Relaxed structures from a DFT study of an O vacancy near the interface of amorphous Al2O3 on amorphous InGaZnO4

They can include metastable forms and reference structures, such as a clean host or a free molecule. Learned potentials proposed many of the starting structures, and made any amorphous part.

A periodic cell (Al52Ga20In20O157Zn20, charge +2), relaxed in HSE06:
269
Lattice="11 0 0 0 11 0 0 0 25.6374" pbc="T T T"
Ga 8.407 3.689 0.22
O 0.161 9.927 0.195
O 7.353 9.095 0.403
In 2.577 3.95 0.46
Zn 3.515 0.534 0.714
Zn 6.418 10.693 0.759
O 9.008 5.277 1.019
O 3.911 5.514 1.085
In 10.94 6.083 1.074
O 1.272 7.724 1.09
In 9.341 8.981 1.097
O 5.783 3.101 1.211
Ga 5.657 4.976 1.183
In 3.339 7.546 1.16
O 3.039 2.241 1.623
O 9.134 2.637 1.563
Zn 0.036 2.85 1.632
O 3.263 9.739 1.598
O 0.411 0.901 1.705
Zn 1.384 9.819 1.787
O 0.974 4.465 2.129
O 5.393 0.255 2.225
O 9.685 7.427 2.525
Ga 5.804 1.972 2.613
O 8.807 10.423 2.561
O 6.382 5.566 2.8
Zn 8.481 5.728 2.882
O 4.421 7.684 2.981
Ga 10.359 0.262 3.082
Ga 2.874 1.997 3.434
Zn 8.839 2.779 3.476
O 0.408 9.684 3.481
In 4.275 9.86 3.5
O 1.215 6.699 3.647
O 7.204 1.822 3.741
O 4.638 2.621 3.904
Ga 1.377 4.842 3.938
Ga 10.837 7.893 3.908
O 2.875 0.315 4.107
Zn 5.077 4.655 4.093
O 9.239 4.492 4.212
O 1.645 2.97 4.328
Zn 3.029 7.055 4.306
In 6.115 7.386 4.319
O 6.145 9.436 4.315
O 10.069 1.451 4.414
In 7.627 10.869 4.434
O 3.254 5.117 4.525
Zn 1.615 10.089 5.007
O 7.941 6.907 5.071
O 3.079 8.798 5.103
O 6.246 4.095 5.526
Ga 5.681 2.323 5.572
Zn 0.084 2.75 5.61
O 10.713 8.029 5.696
O 0.83 4.837 5.813
O 8.922 10.126 5.855
In 8.288 4.984 5.955
O 6.638 0.871 6.063
O 5.068 6.777 6.061
In 2.734 3.954 6.327
O 4.088 2.244 6.558
Zn 0.341 6.467 6.689
In 8.783 8.191 6.696
O 0.983 10.644 6.764
In 3.958 8.256 6.96
In 9.941 0.39 7.133
Zn 2.738 0.838 7.096
O 1.446 2.468 7.148
O 9.712 2.499 7.109
O 4.22 10.329 7.346
Zn 5.636 5.353 7.402
O 9.466 6.224 7.361
O 1.857 7.573 7.575
O 7.443 4.446 7.787
O 7.04 8.758 7.808
In 6.412 10.792 7.805
O 3.962 4.449 7.927
Ga 0.926 9.155 7.883
O 8.374 0.374 8.536
In 8.034 2.566 8.547
Ga 4.346 2.689 8.523
O 10.197 8.89 8.458
O 6.026 1.902 8.642
In 0.227 3.035 8.769
Zn 8.573 5.531 9.008
O 3.297 1.132 9.077
O 4.233 8.272 9.066
Ga 3.886 10.163 9.24
O 10.887 0.979 9.294
O 5.903 6.06 9.29
O 1.987 9.692 9.355
O 9.454 3.827 9.634
Zn 2.273 7.522 9.582
In 6.32 8.097 9.652
O 5.655 10.398 9.897
Zn 1.606 0.491 9.996
O 1.615 3.906 10.005
Ga 9.993 7.961 10.088
O 8.329 7.086 10.206
O 4.466 3.405 10.353
Ga 4.698 5.26 10.399
O 0.474 6.944 10.395
In 9.34 0.246 10.52
Zn 5.999 1.374 10.565
O 7.924 1.785 10.7
O 3.2 6.372 10.798
Ga 2.81 3.017 11.166
O 9.741 9.376 11.298
O 2.076 1.404 11.591
In 1.186 5.348 11.62
In 9.141 3.103 11.709
O 3.42 9.332 11.822
Zn 7.51 6.384 11.985
Ga 4.229 7.492 11.995
O 5.927 8.428 11.986
O 5.415 5.902 12.05
O 5.204 1.221 12.281
O 10.951 3.696 12.302
Zn 5.052 10.312 12.326
O 10.076 1.031 12.466
O 2.802 4.204 12.54
O 8.095 4.667 12.487
Ga 0.875 1.253 12.945
Ga 9.807 8.937 13.108
O 8.308 7.791 13.263
Ga 2.298 9.114 13.291
Zn 4.331 4.851 13.447
O 0.546 8.288 13.421
O 3.249 7.365 13.52
Ga 5.957 2.024 13.705
O 0.588 5.627 13.654
O 7.82 2.212 13.789
Ga 6.688 8.456 13.809
O 1.507 10.758 13.827
O 5.872 3.825 14.048
Al 0.05 4.015 14.099
Al 7.728 4.098 14.111
O 6.263 10.207 14.081
O 0.796 2.399 14.339
O 9.52 10.004 14.58
Al 0.649 7.003 14.654
In 9.302 1.108 14.798
O 9.415 3.856 14.878
O 7.446 5.6 15.101
O 3.086 9.257 15.095
O 4.112 5.709 15.345
Al 3.621 7.528 15.327
O 5.729 7.625 15.253
O 5.332 1.464 15.392
O 10.202 7.276 15.61
Al 1.902 10.467 15.561
Al 6.187 10.944 15.683
O 3.051 3.395 15.785
O 1.965 6.789 15.761
Al 5.801 5.724 15.855
O 0.674 4.261 16.017
Al 1.381 2.515 16.058
Al 2.445 5.054 16.065
Al 8.65 6.521 16.061
Al 9.825 9.013 16.057
O 7.825 0.348 16.233
O 2.215 0.99 16.29
O 0.474 9.688 16.349
Al 4.591 2.788 16.389
O 8.18 8.276 16.362
O 10.495 1.894 16.502
Al 9.797 3.601 16.683
O 5.719 4.134 16.801
O 5.541 9.775 16.822
Al 6.506 8.231 16.944
O 8.946 5.191 17.232
O 8.062 2.871 17.267
O 3.954 7.687 17.294
O 6.641 6.405 17.405
Al 7.261 4.391 17.634
O 2.741 10.196 17.749
Al 7.894 1.207 17.772
O 2.505 5.22 17.839
Al 4.188 9.328 17.85
O 4.27 1.963 17.905
O 1.537 2.586 18.038
Al 2.63 1.065 18.113
Al 1.002 9.596 18.051
Al 2.732 6.883 18.325
O 10.348 3.553 18.496
O 10.192 9.109 18.515
Al 10.887 1.811 18.617
O 1.376 7.963 18.568
O 6.472 0.607 18.656
Al 1.188 4.302 18.669
O 6.718 8.513 18.731
O 0.846 0.202 18.832
O 9.316 0.862 18.751
O 0.17 5.75 19.026
Al 9.471 5.073 19.209
Al 7.217 6.813 19.165
O 8.958 6.858 19.316
Al 10.701 7.469 19.277
Al 5.085 1.57 19.444
O 7.445 4.789 19.359
Al 9.514 10.335 19.6
O 4.56 9.391 19.657
Al 6.385 10.02 19.756
O 3.336 0.933 19.88
O 3.507 6.752 19.926
O 2.012 4.212 20.331
O 0.481 1.93 20.429
O 5.992 6.451 20.429
O 8.01 10.205 20.43
O 5.905 2.895 20.456
Al 0.974 0.202 20.702
Al 4.867 7.82 20.736
Al 6.176 4.695 20.82
O 5.595 0.41 20.891
O 9.719 4.723 20.94
O 2.096 9.75 20.885
Al 3.747 10.533 20.914
O 0.061 7.534 21.014
Al 2.987 5.511 21.066
O 10.439 10.386 21.061
Al 1.354 2.998 21.448
O 6.221 8.855 21.489
Al 6.633 1.745 21.697
Al 0.058 5.778 21.729
O 4.414 4.694 21.822
Al 1.632 8.165 21.766
O 1.802 6.306 22.086
O 3.674 8.112 22.079
Al 7.648 9.7 22.06
O 8.233 2.445 22.162
Al 8.867 4.246 22.41
O 7.122 4.878 22.412
O 0.988 0.468 22.52
O 2.699 2.439 22.527
O 0.499 4.004 22.569
O 3.832 10.926 22.717
Al 10.596 10.276 22.848
Al 4.158 3.316 22.914
O 7.176 0.231 22.968
O 9.055 9.13 22.973
O 5.517 2.154 23.079
O 9.86 5.944 23.054
Al 2.443 0.829 23.311
O 0.718 8.846 23.268
Al 5.405 0.16 23.545
Al 8.579 1.643 23.738
Al 9.414 7.5 23.651
Al 4.142 8.211 23.73
Al 6.619 5.788 23.845
O 7.725 7.155 24.041
O 9.956 0.561 24.117
O 9.358 3.582 24.125
O 5.434 9.427 24.133
Al 0.136 3.925 24.254
O 5.321 6.961 24.347
O 4.16 3.491 24.673
Al 6.584 8.258 24.728
O 2.812 8.203 24.824
O 2.119 0.502 24.97
O 7.482 2.15 25.036
Al 0.973 8.454 25.019
Al 5.723 2.566 25.073
O 5.207 0.802 25.221
O 6.688 4.723 25.244
O 1.056 5.124 25.156
O 10.23 7.673 25.209
O 0.587 2.573 25.302
Al 0.381 0.754 25.451

A periodic cell (Al52Ga20In20O157Zn20, charge +2), relaxed in HSE06:
269
Lattice="11 0 0 0 11 0 0 0 25.6374" pbc="T T T"
O 7.674 9.486 0.24
Ga 8.426 3.715 0.342
O 0.275 9.954 0.275
In 2.589 3.922 0.476
Zn 6.889 0.194 0.624
Zn 3.638 0.501 0.705
O 9.095 5.274 1.105
In 0.015 6.113 1.105
In 3.445 7.518 1.088
O 1.356 7.738 1.095
In 9.47 9.056 1.141
O 5.802 2.996 1.215
Ga 5.657 4.862 1.197
O 3.937 5.467 1.154
O 3.353 9.715 1.548
O 3.085 2.196 1.617
O 9.126 2.611 1.626
Zn 0.026 2.885 1.676
O 0.471 0.959 1.781
Zn 1.495 9.729 1.854
O 5.599 0.208 2.104
O 1.02 4.463 2.144
O 9.759 7.469 2.525
Ga 5.822 1.915 2.645
O 8.909 10.463 2.637
O 6.424 5.482 2.789
O 4.494 7.662 2.942
Zn 8.532 5.752 2.954
Ga 10.465 0.274 3.166
Ga 2.9 1.972 3.417
In 4.411 9.845 3.395
O 0.501 9.686 3.523
Zn 8.856 2.754 3.551
O 1.25 6.693 3.649
O 7.218 1.815 3.795
O 4.662 2.589 3.918
Ga 1.438 4.835 3.945
Ga 10.892 7.904 3.934
O 2.983 0.271 4.033
Zn 5.118 4.618 4.09
Zn 3.079 7.053 4.248
O 1.703 2.957 4.34
O 9.3 4.464 4.253
In 6.142 7.348 4.316
O 6.206 9.4 4.323
In 7.666 10.845 4.429
O 10.125 1.449 4.5
O 3.303 5.118 4.533
O 7.992 6.86 5.006
Zn 1.764 10.092 5.017
O 3.18 8.774 5.073
O 6.275 4.066 5.54
Ga 5.713 2.292 5.581
Zn 0.116 2.807 5.628
O 10.736 8.008 5.715
O 0.874 4.827 5.814
O 8.961 10.103 5.846
In 8.303 4.955 5.971
O 6.662 0.836 6.072
O 5.137 6.76 6.084
In 2.78 3.939 6.326
O 4.114 2.227 6.572
Zn 0.361 6.444 6.698
In 8.806 8.178 6.694
O 1.024 10.64 6.737
In 3.995 8.239 6.947
In 9.97 0.417 7.071
Zn 2.749 0.839 7.124
O 9.726 2.525 7.118
O 1.47 2.471 7.159
O 4.232 10.316 7.347
Zn 5.656 5.34 7.425
O 9.475 6.207 7.362
O 1.883 7.564 7.555
O 7.45 4.437 7.805
O 7.06 8.738 7.808
Ga 0.942 9.146 7.849
In 6.429 10.774 7.811
O 3.982 4.436 7.943
O 10.214 8.871 8.427
O 8.403 0.372 8.498
In 8.04 2.553 8.548
Ga 4.361 2.677 8.541
O 6.034 1.885 8.656
In 0.237 3.022 8.773
Zn 8.585 5.513 9.018
O 3.31 1.118 9.095
O 4.243 8.254 9.064
Ga 3.895 10.145 9.232
O 10.912 0.964 9.271
O 5.908 6.045 9.318
O 1.994 9.673 9.338
O 9.465 3.814 9.641
Zn 2.276 7.506 9.56
In 6.324 8.085 9.654
O 5.666 10.381 9.896
Zn 1.616 0.465 10.002
O 1.633 3.881 10.006
Ga 9.997 7.936 10.043
O 8.33 7.072 10.199
O 0.469 6.909 10.348
O 4.465 3.393 10.374
Ga 4.689 5.25 10.411
In 9.35 0.234 10.472
Zn 6.003 1.353 10.582
O 7.923 1.764 10.681
O 3.183 6.359 10.797
Ga 2.812 2.989 11.184
O 9.728 9.358 11.235
O 2.08 1.371 11.606
In 1.171 5.32 11.588
In 9.13 3.083 11.699
O 3.386 9.337 11.837
Zn 7.485 6.368 11.974
Ga 4.193 7.491 11.996
O 5.887 8.429 11.986
O 5.386 5.9 12.069
O 5.178 1.218 12.294
O 10.961 3.634 12.282
Zn 5.015 10.312 12.34
O 10.065 1.01 12.422
O 8.066 4.646 12.461
O 2.767 4.174 12.562
Ga 0.856 1.223 12.937
Ga 9.771 8.922 13.03
O 8.265 7.786 13.236
Ga 2.263 9.124 13.307
Zn 4.295 4.845 13.449
O 0.513 8.289 13.371
O 3.204 7.361 13.516
O 0.506 5.619 13.58
Ga 5.913 2.015 13.733
O 7.779 2.201 13.769
Ga 6.643 8.45 13.797
O 1.468 10.748 13.871
O 5.835 3.818 14.052
Al 0.024 3.994 14.07
Al 7.688 4.083 14.085
O 6.224 10.202 14.092
O 0.683 2.328 14.36
O 9.472 10.03 14.465
Al 0.601 6.987 14.583
In 9.32 1.147 14.743
O 9.378 3.845 14.837
O 7.391 5.579 15.084
O 3.011 9.23 15.127
O 5.677 7.608 15.238
Al 3.55 7.499 15.323
O 5.311 1.463 15.445
O 4.048 5.685 15.356
O 10.135 7.287 15.5
Al 1.835 10.442 15.629
O 1.889 6.758 15.719
Al 6.19 10.944 15.694
O 3.007 3.376 15.842
Al 5.743 5.696 15.842
O 0.629 4.254 15.924
Al 9.743 9.021 15.899
Al 8.604 6.531 15.998
Al 1.325 2.503 16.078
Al 2.364 5.034 16.075
O 7.857 0.348 16.185
O 2.174 0.988 16.314
O 8.13 8.289 16.304
O 0.335 9.686 16.367
O 10.446 1.927 16.544
Al 4.53 2.751 16.464
Al 9.782 3.659 16.647
O 5.664 4.112 16.836
O 5.484 9.772 16.802
Al 6.458 8.226 16.911
O 8.054 2.918 17.226
O 8.939 5.244 17.184
O 3.856 7.668 17.265
O 6.602 6.401 17.373
Al 7.246 4.434 17.597
Al 7.958 1.239 17.702
O 2.601 10.152 17.72
O 2.32 5.236 17.848
Al 4.081 9.327 17.771
O 4.213 1.908 18.024
O 1.492 2.609 18.034
Al 0.849 9.572 18.081
Al 2.512 1.048 18.166
Al 2.633 6.886 18.317
O 10.351 3.671 18.459
O 1.231 7.904 18.549
O 6.538 0.625 18.557
Al 10.828 1.876 18.605
O 6.704 8.517 18.681
O 10.158 9.162 18.742
O 0.724 0.226 18.766
O 9.272 0.956 18.81
Al 1.168 4.268 18.829
Al 7.194 6.822 19.137
O 7.43 4.829 19.319
Al 9.411 5.062 19.274
O 8.95 6.846 19.299
Al 5.323 1.667 19.376
Al 10.632 7.522 19.438
O 0.201 5.721 19.522
O 4.465 9.414 19.546
Al 6.327 10.021 19.677
Al 9.525 10.47 19.723
O 3.465 6.73 19.872
O 2.875 0.875 20.005
O 0.406 2.018 20.367
O 2.098 4.109 20.382
O 5.984 6.485 20.408
O 7.964 10.232 20.423
O 6.046 2.911 20.47
Al 1.117 0.313 20.578
O 5.434 0.481 20.724
Al 4.777 7.812 20.663
Al 6.187 4.74 20.86
O 2.021 9.691 20.889
Al 3.684 10.534 20.864
O 9.561 4.648 20.972
Al 2.969 5.503 21.052
O 10.907 7.633 21.189
O 10.456 10.569 21.185
O 6.065 8.935 21.321
Al 1.386 2.894 21.505
Al 10.988 5.742 21.59
O 4.446 4.74 21.744
Al 6.602 1.735 21.816
Al 1.58 8.175 21.809
O 1.726 6.295 22.018
Al 7.486 9.668 21.976
O 3.634 8.067 22.053
O 8.26 2.364 22.297
O 1.193 0.752 22.406
O 7.149 4.896 22.447
Al 8.837 4.192 22.468
O 2.817 2.572 22.6
O 0.435 3.911 22.56
O 3.869 10.906 22.688
O 6.93 0.14 22.861
Al 10.943 10.577 22.853
Al 4.227 3.501 22.984
O 5.646 2.458 23.13
O 9.834 5.817 23.08
O 8.418 8.799 23.182
Al 2.619 0.962 23.333
O 0.784 9.051 23.308
Al 5.343 10.822 23.625
Al 4.204 7.892 23.683
Al 9.299 7.279 23.789
Al 8.766 1.741 23.88
Al 6.583 5.68 23.94
O 10.108 0.576 24.132
O 5.083 6.468 24.068
O 5.527 9.113 24.121
O 9.353 3.515 24.249
Al 0.16 3.944 24.262
O 7.695 6.911 24.541
Al 7.149 8.573 24.518
O 4.165 3.512 24.754
O 2.859 8.129 24.774
O 2.189 0.529 24.948
Al 5.764 2.549 25.011
Al 1.038 8.488 25.015
O 5.179 0.768 25.101
O 7.54 1.852 25.169
O 1.075 5.137 25.165
O 10.317 7.692 25.165
O 6.741 4.474 25.259
O 0.624 2.6 25.351
Al 0.521 0.782 25.563

A periodic cell (Al52Ga20In20O157Zn20, charge +1, net moment 1 μB), relaxed in HSE06:
269
Lattice="11 0 0 0 11 0 0 0 25.6374" pbc="T T T"
O 0.079 9.952 0.195
O 7.377 9.252 0.333
Zn 6.791 0.135 0.521
In 2.609 4.042 0.487
Zn 3.525 0.605 0.643
Ga 7.989 3.648 0.576
O 8.827 5.261 1.15
In 10.794 6.062 1.051
In 3.104 7.659 1.121
O 1.085 7.776 1.092
In 9.282 8.99 1.122
O 6.151 3.147 1.222
O 3.761 5.654 1.249
O 3.094 2.294 1.605
Zn 10.979 2.878 1.592
O 3.23 9.802 1.568
O 0.41 0.913 1.741
O 9.089 2.627 1.702
Ga 5.457 6.266 1.676
Zn 1.35 9.982 1.752
O 5.662 0.248 2.165
O 0.903 4.491 2.153
Ga 5.93 2 2.571
O 9.684 7.442 2.594
O 8.859 10.447 2.622
O 4.545 7.66 2.781
Zn 8.533 5.752 3.038
Ga 10.405 0.275 3.159
O 6.441 5.758 3.162
In 4.419 9.905 3.334
Ga 2.964 2.024 3.408
O 0.484 9.716 3.512
Zn 8.878 2.771 3.614
O 1.327 6.753 3.629
O 7.222 1.853 3.874
O 4.728 2.622 3.872
Ga 1.463 4.886 3.899
Ga 10.925 7.923 3.908
O 3.01 0.326 4.044
Zn 5.175 4.589 4.172
Zn 3.161 7.063 4.222
O 1.754 3.007 4.325
O 9.322 4.479 4.325
O 6.166 9.391 4.319
In 7.623 10.83 4.391
O 3.353 5.146 4.5
O 10.157 1.421 4.56
In 6.24 7.405 4.607
O 3.246 8.793 5.003
Zn 1.785 10.099 4.969
O 8.066 6.888 5.286
Ga 5.775 2.271 5.545
Zn 0.161 2.906 5.601
O 6.329 4.05 5.632
O 10.801 8.027 5.707
O 0.933 4.881 5.78
O 8.951 10.086 5.799
O 6.652 0.778 6.063
In 8.418 4.941 6.098
O 5.084 6.763 6.187
In 2.828 3.954 6.288
O 4.152 2.236 6.534
Zn 0.44 6.481 6.707
O 1.03 10.671 6.699
In 8.913 8.2 6.783
In 9.966 0.523 6.862
In 3.936 8.275 6.965
Zn 2.773 0.867 7.085
O 1.495 2.508 7.136
O 9.739 2.635 7.07
O 4.225 10.334 7.333
Zn 5.697 5.327 7.478
O 9.626 6.191 7.472
O 1.9 7.638 7.582
In 6.49 10.776 7.824
O 4.001 4.434 7.932
O 7.501 4.48 7.902
O 7.129 8.756 7.864
Ga 0.946 9.227 7.873
O 8.492 0.423 8.416
Ga 4.401 2.687 8.517
O 10.245 8.89 8.488
O 6.077 1.899 8.64
In 8.086 2.57 8.572
In 0.285 3.051 8.768
O 3.343 1.149 9.076
Zn 8.694 5.513 9.098
O 4.258 8.296 9.081
Ga 3.922 10.187 9.218
O 10.976 1.011 9.264
O 5.914 6.072 9.348
O 2.015 9.723 9.351
Zn 2.305 7.566 9.604
O 9.518 3.786 9.679
In 6.338 8.097 9.678
O 5.699 10.407 9.875
Zn 1.659 0.518 10.017
O 1.661 3.913 10.021
Ga 10.035 7.946 10.105
O 8.375 7.074 10.244
In 9.427 0.227 10.414
O 4.507 3.407 10.364
Ga 4.718 5.26 10.444
O 0.522 6.948 10.415
Zn 6.041 1.352 10.566
O 7.966 1.723 10.668
O 3.221 6.381 10.807
Ga 2.853 3.017 11.176
O 9.759 9.379 11.281
O 2.131 1.405 11.623
In 1.206 5.34 11.634
In 9.168 3.027 11.736
O 3.404 9.337 11.842
Zn 7.533 6.358 12.002
Ga 4.226 7.499 12.012
O 5.912 8.447 11.984
O 5.428 5.914 12.096
O 5.216 1.216 12.271
O 10.965 3.697 12.309
O 10.115 1.02 12.388
Zn 5.023 10.317 12.358
O 2.821 4.205 12.549
O 8.098 4.62 12.457
Ga 0.886 1.249 12.944
Ga 9.793 8.955 13.091
O 8.296 7.801 13.249
Ga 2.274 9.111 13.305
O 0.52 8.289 13.427
Zn 4.338 4.85 13.467
O 3.224 7.359 13.521
Ga 5.962 2.003 13.706
O 0.572 5.628 13.657
O 7.83 2.185 13.771
Ga 6.675 8.455 13.807
O 1.492 10.754 13.845
O 5.878 3.802 14.035
Al 0.034 4.013 14.103
Al 7.721 4.09 14.093
O 6.237 10.204 14.089
O 0.756 2.384 14.344
O 9.491 10.014 14.562
Al 0.614 7.002 14.659
In 9.289 1.105 14.833
O 9.393 3.849 14.869
O 7.42 5.607 15.06
O 3.059 9.245 15.101
O 5.697 7.622 15.237
O 4.092 5.7 15.343
Al 3.596 7.518 15.328
O 5.314 1.461 15.389
O 10.163 7.274 15.609
Al 1.884 10.456 15.593
Al 6.158 10.937 15.694
O 3.024 3.391 15.775
Al 5.785 5.722 15.845
O 1.938 6.78 15.755
O 0.645 4.256 16.006
Al 9.783 9.014 16.043
Al 1.347 2.513 16.063
Al 2.416 5.047 16.062
Al 8.604 6.519 16.058
O 7.802 0.326 16.237
O 2.187 0.997 16.285
O 8.136 8.284 16.329
O 0.422 9.695 16.343
Al 4.559 2.78 16.39
O 10.462 1.891 16.501
Al 9.761 3.596 16.683
O 5.696 4.128 16.784
O 5.486 9.763 16.806
Al 6.469 8.234 16.932
O 8.027 2.846 17.241
O 8.9 5.176 17.206
O 3.912 7.668 17.287
O 6.626 6.408 17.372
Al 7.236 4.365 17.625
O 2.68 10.18 17.702
Al 7.856 1.191 17.777
O 2.467 5.209 17.832
Al 4.13 9.315 17.834
O 4.226 1.956 17.899
O 1.489 2.59 18.032
Al 2.578 1.061 18.115
Al 0.937 9.595 18.051
Al 2.67 6.876 18.314
O 10.29 3.538 18.495
O 1.316 7.959 18.535
O 10.134 9.106 18.517
O 6.427 0.588 18.626
Al 10.842 1.807 18.639
Al 1.138 4.305 18.665
O 6.692 8.513 18.706
O 0.812 0.208 18.819
O 9.275 0.847 18.756
O 0.102 5.747 18.951
Al 9.424 5.059 19.231
Al 7.166 6.806 19.15
O 7.421 4.766 19.338
O 8.906 6.844 19.322
Al 10.652 7.453 19.267
Al 5.044 1.558 19.439
O 4.494 9.365 19.623
Al 9.436 10.317 19.615
Al 6.321 10 19.748
O 3.262 0.922 19.861
O 3.399 6.757 19.928
O 1.934 4.23 20.329
O 5.881 6.413 20.324
O 0.437 1.932 20.432
O 5.86 2.864 20.446
O 7.937 10.19 20.45
Al 0.939 0.199 20.697
Al 4.785 7.791 20.714
O 5.497 0.385 20.833
Al 6.111 4.67 20.785
O 2.051 9.741 20.869
Al 3.71 10.53 20.903
O 9.717 4.691 20.954
O 0.039 7.499 20.992
O 10.397 10.38 21.043
Al 2.914 5.516 21.083
O 6.14 8.796 21.441
Al 1.308 3.005 21.457
Al 6.537 1.685 21.767
O 4.346 4.7 21.806
Al 0.015 5.771 21.791
Al 1.584 8.165 21.769
O 1.756 6.314 22.133
O 3.607 8.104 22.07
Al 7.528 9.656 22.074
O 8.149 2.381 22.195
O 7.109 4.95 22.277
Al 8.78 4.215 22.393
O 0.95 0.462 22.503
O 2.664 2.435 22.514
O 0.521 4.035 22.605
O 3.786 10.917 22.714
Al 10.521 10.271 22.826
O 6.934 0.123 22.925
Al 4.097 3.352 22.942
O 8.964 9.097 22.949
O 5.495 2.281 23.096
O 9.778 5.954 23.067
Al 2.401 0.832 23.3
O 0.632 8.858 23.251
Al 5.295 0.025 23.648
Al 9.26 7.481 23.68
Al 4.057 8.084 23.732
Al 8.684 1.799 23.822
Al 6.569 5.687 23.819
O 9.331 3.516 24.047
O 9.942 0.553 24.09
O 7.615 7.095 24.172
Al 0.061 3.905 24.268
O 5.22 6.825 24.276
O 5.281 9.312 24.254
O 4.071 3.543 24.699
O 2.665 8.15 24.772
O 6.749 4.314 24.852
Al 6.453 8.17 24.922
O 2.064 0.501 24.962
Al 5.764 2.717 25.018
Al 0.835 8.462 24.997
O 5.121 0.899 25.187
O 7.52 1.809 25.159
O 0.962 5.107 25.2
O 10.123 7.667 25.213
O 0.494 2.551 25.316
Al 0.328 0.753 25.423
